Relaxed surfaces of AcIr3Ga2 (P6/mmm)

Miller indices refer to the conventional cell with roughly a = 5.7 Å, c = 3.9 Å. A slab's termination, or an adsorbate's site, needn't be the most stable one. Unless it was free, the lattice is the bulk crystal's, which may come from another functional.

A (11-21) slab (10 Ac, 20 Ga and 30 Ir atoms), relaxed in r2SCAN:
60
Lattice="6.8903 0 0 0.4353 13.7737 0 0 0 27.272" pbc="T T F"
Ir 6.863 0.046 8.41
Ga 0.259 4.544 8.904
Ga 2.612 6.795 8.906
Ga 0.508 11.357 8.891
Ga 2.831 13.605 8.895
Ac 4.618 2.35 8.965
Ac 4.78 9.303 9.045
Ir 1.109 2.173 9.187
Ir 4.911 5.592 9.195
Ir 1.6 9.036 9.207
Ir 5.155 12.706 9.198
Ir 2.453 4.608 10.109
Ir 2.684 11.438 10.234
Ir 3.456 0.057 11.315
Ga 2.368 2.345 11.329
Ir 6.931 3.404 11.317
Ac 0.218 6.861 11.255
Ir 3.643 6.904 11.328
Ir 7.189 10.35 11.312
Ga 4.693 4.593 11.394
Ga 2.564 9.19 11.431
Ga 4.949 11.511 11.37
Ac 0.498 13.731 11.389
Ir 4.661 2.296 12.399
Ir 4.884 9.19 12.391
Ir 2.262 1.272 13.63
Ac 2.369 4.666 13.636
Ir 5.814 4.666 13.636
Ga 4.758 6.961 13.619
Ir 2.477 8.06 13.642
Ga 7.119 9.244 13.621
Ac 2.587 11.553 13.636
Ir 6.032 11.553 13.636
Ga 4.509 0.088 13.651
Ga 6.871 2.371 13.653
Ir 6.745 0.142 14.881
Ir 6.967 7.036 14.873
Ga 2.175 0.142 15.841
Ir 1.096 2.429 15.944
Ga 6.936 4.739 15.878
Ga 2.371 6.988 15.943
Ac 4.676 9.375 15.883
Ga 7.115 11.595 15.902
Ac 4.52 2.471 16.017
Ir 4.698 5.929 15.955
Ir 1.282 9.276 15.957
Ir 4.875 12.756 15.96
Ir 2.49 11.668 17.038
Ir 2.286 4.724 17.163
Ir 3.139 0.296 18.065
Ir 6.718 3.74 18.077
Ir 3.629 7.159 18.085
Ir 6.91 10.4 18.074
Ac 6.849 0.03 18.227
Ac 7.011 6.983 18.307
Ga 2.126 2.537 18.366
Ga 4.48 4.788 18.368
Ga 2.343 9.501 18.377
Ga 4.666 11.749 18.381
Ir 4.766 9.286 18.862

A (11-21) slab (5 Ac, 10 Ga and 15 Ir atoms), relaxed in r2SCAN with the first 12 atoms held:
30
Lattice="6.8903 0 0 -0.2176 6.8869 0 0 0 26.1248" pbc="T T F"
Ac 0 0 11.342
Ir 3.445 0 11.342
Ga 4.521 2.296 11.342
Ir -0.109 3.443 11.342
Ga 2.152 4.591 11.342
Ir 4.412 4.554 12.489
Ac 2.152 2.221 13.636
Ir 5.597 2.221 13.636
Ga 6.673 4.516 13.636
Ir 2.043 5.664 13.636
Ga 4.303 6.812 13.636
Ir 6.564 6.775 14.783
Ir 6.617 6.829 8.376
Ga 2.374 0.149 8.88
Ga 0.073 2.377 8.88
Ac 4.378 4.518 8.958
Ir 4.69 1.058 9.183
Ir 0.91 4.721 9.183
Ir 2.285 2.359 10.14
Ir 4.448 1.035 15.946
Ga 6.717 2.173 15.852
Ir 0.894 4.479 15.946
Ga 1.96 6.782 15.852
Ac 4.301 4.439 15.988
Ir 2.101 2.168 17.096
Ir 6.491 3.132 18.065
Ir 2.926 6.587 18.065
Ac 6.605 6.817 18.187
Ga 4.271 2.045 18.355
Ga 1.909 4.333 18.355

A (20-21) slab (10 Ac, 20 Ga and 30 Ir atoms), relaxed in r2SCAN:
60
Lattice="9.5892 0 0 -3.4049 10.9091 0 0 0 26.2077" pbc="T T F"
Ac 5.968 10.83 8.161
Ga 3.155 3.944 8.482
Ga 1.524 9.482 8.509
Ir 0.864 3.094 9.039
Ir -0.9 8.873 9.029
Ir 6.343 0.609 9.133
Ga 7.921 2.697 9.103
Ga 6.324 7.739 9.113
Ir 3.807 8.528 9.138
Ir 5.421 3.024 9.189
Ir 4.423 6.038 9.174
Ac 1.114 6.338 9.802
Ac 3.141 0.973 9.986
Ga 6.283 4.968 10.489
Ga 4.419 10.35 10.762
Ir -0.212 1.439 10.983
Ir 3.749 4.212 11.03
Ir -2.778 9.582 10.993
Ir 2.048 9.588 11.032
Ir -1 4.116 11.087
Ir -1.908 6.956 11.101
Ga 1.414 3.404 11.408
Ga -0.342 8.905 11.402
Ac 6.235 1.983 12.045
Ac 4.44 7.346 12.017
Ga 1.377 0.422 12.715
Ga -0.302 5.896 12.768
Ir 1.255 7.861 13.041
Ir 2.085 5.14 13.104
Ir 6.879 5.14 13.104
Ir 0.382 10.595 13.104
Ir 5.177 10.595 13.104
Ir 2.914 2.419 13.167
Ga 4.471 4.384 13.439
Ga 2.793 9.858 13.493
Ac -0.271 2.935 14.191
Ac -2.066 8.297 14.163
Ga 4.511 1.375 14.806
Ga 2.755 6.876 14.8
Ir 6.077 3.324 15.107
Ir 5.169 6.164 15.12
Ir 2.121 0.692 15.175
Ir 6.947 0.699 15.215
Ir 0.42 6.068 15.177
Ir 4.381 8.841 15.224
Ga 5.934 10.84 15.445
Ga 7.475 5.313 15.719
Ac 1.028 9.307 16.222
Ac 3.055 3.942 16.405
Ir -0.254 4.242 17.034
Ir -1.252 7.256 17.019
Ir 0.362 1.752 17.07
Ga 7.434 2.541 17.095
Ga 5.837 7.583 17.105
Ir -2.174 9.671 17.074
Ir 5.069 1.407 17.179
Ir 3.305 7.186 17.169
Ga 2.645 0.798 17.699
Ga 1.014 6.336 17.726
Ac 4.386 10.359 18.047

A (10-11) slab (10 Ac, 20 Ga and 30 Ir atoms), relaxed in r2SCAN:
60
Lattice="5.7141 0 0 0 12.5401 0 0 0 30.9944" pbc="T T F"
Ir 2.857 11.39 8.196
Ga 0 7.909 8.266
Ga 2.857 1.303 8.388
Ac 0 12.332 9.199
Ac 2.857 6.383 9.392
Ir 1.536 9.354 9.504
Ir 4.178 9.354 9.504
Ir 1.298 2.881 9.601
Ir 4.416 2.881 9.601
Ga 0 4.924 10.307
Ga 2.857 11.27 10.56
Ir 0 7.381 10.819
Ir 2.857 1.164 11.038
Ga 2.857 3.685 11.387
Ga 0 9.898 11.447
Ac 0 2.332 12.45
Ir 1.456 5.548 12.356
Ir 4.258 5.548 12.356
Ac 2.857 8.668 12.504
Ir 1.376 11.792 12.483
Ir 4.338 11.792 12.483
Ga 0 7.334 13.416
Ga 2.857 1.05 13.505
Ir 2.857 3.563 13.949
Ir 0 9.793 14.005
Ga 2.857 6.034 14.435
Ga 0 12.279 14.536
Ir 1.429 1.594 15.497
Ir 4.286 1.594 15.497
Ac 0 4.73 15.45
Ir 1.429 7.864 15.497
Ir 4.286 7.864 15.497
Ac 2.857 10.998 15.544
Ga 2.857 3.45 16.459
Ga 0 9.694 16.559
Ir 2.857 5.935 16.989
Ir 0 12.166 17.045
Ga 0 2.138 17.489
Ga 2.857 8.394 17.579
Ac 2.857 0.856 18.544
Ir 1.481 3.936 18.511
Ir 4.234 3.936 18.511
Ac 0 7.06 18.49
Ir 1.401 10.181 18.639
Ir 4.313 10.181 18.639
Ga 2.857 5.83 19.547
Ga 0 12.043 19.607
Ir 0 2.024 19.957
Ir 2.857 8.347 20.176
Ga 0 4.458 20.434
Ga 2.857 10.805 20.687
Ir 1.559 0.307 21.393
Ir 4.155 0.307 21.393
Ir 1.321 6.374 21.49
Ir 4.393 6.374 21.49
Ac 0 9.345 21.602
Ac 2.857 3.396 21.796
Ga 0 1.885 22.606
Ga 2.857 7.819 22.729
Ir 0 4.338 22.799

A (30-31) slab (14 Ac, 28 Ga and 42 Ir atoms), relaxed in r2SCAN:
84
Lattice="11.4282 0 0 2.857 12.5666 0 0 0 26.4137" pbc="T T F"
Ir 11.432 10.846 8.118
Ga 2.839 4.207 8.516
Ga 8.596 4.161 8.548
Ga 11.419 8.365 8.511
Ga 5.723 8.314 8.713
Ac 8.766 12.212 8.724
Ac 14.093 12.257 8.744
Ir 4.427 6.138 8.927
Ir 7.016 6.126 8.924
Ir 10.132 6.156 8.919
Ir 12.715 6.171 8.923
Ir 8.576 1.828 9.439
Ir 2.847 1.901 9.456
Ga 2.876 7.842 9.862
Ga 8.556 7.835 9.873
Ga 5.715 11.979 10.076
Ac 5.706 3.49 10.169
Ac 11.44 3.514 10.183
Ir 4.371 9.845 10.248
Ir 7.062 9.848 10.245
Ir 10.047 9.8 10.282
Ir 12.814 9.804 10.279
Ga 11.426 11.964 10.282
Ir 2.861 5.296 10.949
Ir 8.568 5.305 10.958
Ir 1.438 0.778 11.658
Ir 4.273 0.782 11.656
Ir 7.126 0.8 11.709
Ir 10.016 0.794 11.714
Ga 2.85 2.908 11.706
Ga 8.578 2.902 11.679
Ac 5.719 7.042 11.72
Ac 11.423 7.08 11.669
Ga 2.866 11.265 11.762
Ga 8.566 11.269 11.762
Ir 2.86 8.814 12.399
Ir 8.562 8.815 12.401
Ga 5.697 2.24 13.221
Ga 11.448 2.249 13.215
Ir 4.286 4.335 13.207
Ir 7.147 4.315 13.206
Ir 10 4.335 13.207
Ir 1.424 4.355 13.208
Ga 2.874 6.43 13.193
Ga 8.552 6.42 13.199
Ac 5.714 10.618 13.207
Ac 11.428 10.618 13.207
Ir 2.866 12.42 14.012
Ir 8.568 12.422 14.015
Ac 2.853 1.627 14.694
Ac 8.577 1.589 14.745
Ga 5.721 5.761 14.708
Ga 11.422 5.767 14.734
Ir 9.983 7.875 14.699
Ir 12.874 7.869 14.705
Ga 2.862 9.967 14.652
Ga 8.562 9.971 14.652
Ir 4.298 7.887 14.758
Ir 7.133 7.892 14.756
Ir 5.71 3.373 15.465
Ir 11.431 3.365 15.455
Ga 11.431 9.272 16.132
Ir 10.043 11.432 16.135
Ir 12.809 11.436 16.132
Ac 2.865 5.18 16.244
Ac 8.559 5.155 16.231
Ir 4.366 11.388 16.169
Ir 7.057 11.391 16.166
Ga 5.713 9.257 16.338
Ga 11.443 0.834 16.541
Ga 5.695 0.827 16.552
Ir 5.725 6.769 16.957
Ir 11.424 6.841 16.974
Ir 1.555 2.544 17.49
Ir 4.144 2.531 17.487
Ir 7.284 2.499 17.491
Ir 9.867 2.513 17.495
Ga 2.848 0.355 17.701
Ac 2.662 9.023 17.69
Ac 8.763 8.979 17.67
Ga 8.581 0.304 17.902
Ga 5.732 4.463 17.897
Ga 11.403 4.508 17.865
Ir 11.424 10.39 18.295

A (21-31) slab (14 Ac, 28 Ga and 42 Ir atoms), relaxed in r2SCAN:
84
Lattice="9.5892 0 0 -2.7794 13.4974 0 0 0 27.5767" pbc="T T F"
Ga 8.153 4.499 8.068
Ir -0.153 2.418 8.196
Ga 6.874 11.246 8.211
Ac 6.338 1.71 8.789
Ac 4.707 8.447 8.815
Ir 5.902 5.004 8.896
Ir 4.566 11.707 8.868
Ir 0.887 4.962 9.028
Ga 3.389 5.405 9.093
Ir -0.433 11.758 9.057
Ga 2.077 12.177 9.081
Ga 1.935 2.709 9.514
Ir 3.238 0.586 9.732
Ir 1.781 7.322 9.719
Ga 0.431 9.494 9.671
Ac -0.004 0.114 10.41
Ac 8.157 6.783 10.415
Ir -2.011 10.175 10.43
Ir 4.132 3.395 10.455
Ir 8.84 3.401 10.499
Ir 2.735 10.143 10.476
Ga 5.167 10.76 11.029
Ga 6.515 4.027 11.08
Ir 4.871 5.98 11.247
Ir 3.525 12.729 11.247
Ga 4.775 1.207 11.576
Ga 3.338 7.935 11.594
Ir 7.184 1.782 12.041
Ir 5.777 8.525 12.006
Ir 2.366 1.826 12.074
Ac 1.717 5.103 12.074
Ir 0.959 8.559 12.061
Ac 0.367 11.887 12.131
Ga -1.436 9.125 12.647
Ga -0.022 2.417 12.674
Ir 6.699 11.157 12.935
Ir 8.09 4.46 12.969
Ga 6.485 6.4 13.24
Ga 5.112 13.128 13.225
Ir 0.695 0.254 13.788
Ir 5.489 0.254 13.788
Ac 4.77 3.637 13.794
Ir -0.695 7.003 13.788
Ir 4.1 7.003 13.788
Ac 3.43 10.368 13.782
Ga 1.714 7.605 14.336
Ga 3.088 0.878 14.352
Ir 1.501 2.848 14.642
Ir 0.11 9.546 14.608
Ga 0.046 4.881 14.929
Ga -1.367 11.588 14.902
Ac 7.832 2.119 15.446
Ir 7.241 5.447 15.516
Ac 6.483 8.902 15.503
Ir 1.015 12.224 15.536
Ir 5.834 12.18 15.502
Ir 2.422 5.48 15.571
Ga 4.861 6.071 15.983
Ga 3.424 12.799 16.001
Ir 4.675 1.277 16.33
Ir 3.328 8.026 16.329
Ga 3.033 3.246 16.547
Ga 1.684 9.979 16.497
Ir 0.622 3.831 17.146
Ir 5.465 3.862 17.1
Ir -0.641 10.605 17.077
Ir 4.068 10.611 17.122
Ac 1.394 0.394 17.167
Ac 0.043 7.223 17.162
Ir 4.962 13.42 17.845
Ga 7.769 4.512 17.905
Ir 6.419 6.684 17.858
Ga 6.265 11.296 18.063
Ga 6.123 1.828 18.496
Ir 8.632 2.248 18.52
Ga 4.81 8.601 18.484
Ir 7.312 9.043 18.549
Ir 3.634 2.298 18.709
Ir 2.297 9.002 18.681
Ac 3.492 5.559 18.761
Ac 1.862 12.296 18.788
Ga 1.326 2.76 19.366
Ir -1.237 11.588 19.381
Ga 0.046 9.507 19.509
